Relaxed surfaces of Sc3HfB7Hg (P-3m1)

Miller indices refer to the conventional cell with roughly a = 3.1 Å, c = 31.7 Å. A slab's termination, or an adsorbate's site, needn't be the most stable one. Unless it was free, the lattice is the bulk crystal's, which may come from another functional.

A (0001) slab (14 B, 2 Hf, 2 Hg and 6 Sc atoms), relaxed in r2SCAN:
24
Lattice="3.1541 0 0 -1.5771 2.7315 0 0 0 44.2925" pbc="T T F"
Hg 1.577 0.911 7.423
Sc 0 0 9.915
B 1.577 0.911 11.591
B 0 1.821 11.594
Sc 0 0 13.375
B 1.577 0.911 15.139
B 0 1.821 15.14
Hf 0 0 16.875
B 1.577 0.911 18.617
B 0 1.821 18.617
Sc 0 0 20.388
B 1.577 0.911 22.146
B 0 1.821 22.146
Sc 0 0 23.905
B 1.577 0.911 25.676
B 0 1.821 25.675
Hf 0 0 27.418
B 1.577 0.911 29.153
B 0 1.821 29.154
Sc 0 0 30.918
B 1.577 0.911 32.699
B 0 1.821 32.701
Sc 0 0 34.377
Hg 0 1.821 36.87
